Relaxed structures from a DFT study of gaseous Ge(SiH3)3; name: tris(silyl)germanium

They can include metastable forms and fragments. An ion may have rearranged or come apart. Learned potentials proposed many of the starting structures.

The neutral form of Ge(SiH3)3 (1 Ge, 9 H and 3 Si atoms, doublet), relaxed in ωB97X-D3(BJ):
13
pbc="F F F"
Ge -0.137 -0.28 0.45
Si -1.356 -1.378 -1.232
H -0.952 -2.807 -1.294
H -1.113 -0.761 -2.566
H -2.81 -1.293 -0.933
Si -0.863 1.896 0.96
H -0.571 2.837 -0.156
H -0.167 2.382 2.18
H -2.329 1.894 1.202
Si 2.192 -0.573 0.36
H 2.78 0.131 -0.814
H 2.513 -2.02 0.25
H 2.813 -0.027 1.595

The cation of Ge(SiH3)3 (1 Ge, 9 H and 3 Si atoms, charge +1, singlet), relaxed in ωB97X-D3(BJ):
13
pbc="F F F"
Ge -0.036 -0.077 0.121
Si -1.41 -1.44 -1.277
H -0.887 -2.821 -1.221
H -1.181 -0.793 -2.593
H -2.804 -1.301 -0.808
Si -0.897 1.977 0.984
H -0.585 2.894 -0.142
H -0.141 2.302 2.211
H -2.349 1.806 1.195
Si 2.282 -0.591 0.379
H 2.845 0.101 -0.808
H 2.429 -2.059 0.307
H 2.736 0.002 1.654

The anion of Ge(SiH3)3 (1 Ge, 9 H and 3 Si atoms, charge -1, singlet), relaxed in ωB97X-D3(BJ):
13
pbc="F F F"
Ge -0.382 -0.769 1.248
Si -1.168 -1.218 -0.957
H -0.836 -2.607 -1.43
H -0.682 -0.331 -2.07
H -2.667 -1.155 -1.072
Si -0.754 1.556 0.88
H -0.3 2.142 -0.428
H -0.094 2.428 1.915
H -2.205 1.943 0.966
Si 1.827 -0.53 0.386
H 2.005 0.271 -0.874
H 2.485 -1.846 0.074
H 2.772 0.115 1.362
